Relaxed crystal structures

TiMnH4 (P4/mmm), relaxed in PBEsol:
{"group": "P4/mmm", "cell": {"a": 2.974, "c": 4.173}, "sites": [["Ti", "1a", 0, 0, 0], ["Mn", "1d", 0.5, 0.5, 0.5], ["H", "4i", 0, 0.5, 0.2761]]}

TiMnH4 (I41/amd), relaxed in PBEsol:
{"group": "I4_1/amd", "origin": 1, "cell": {"a": 4.155, "c": 8.566}, "sites": [["Ti", "4a", 0, 0, 0], ["Mn", "4b", 0, 0, 0.5], ["H", "16f", 0.2722, 0.25, 0.125]]}

TiFeH4 (P4/mmm), relaxed in PBEsol:
{"group": "P4/mmm", "cell": {"a": 2.938, "c": 4.165}, "sites": [["Ti", "1a", 0, 0, 0], ["Fe", "1d", 0.5, 0.5, 0.5], ["H", "4i", 0, 0.5, 0.2849]]}
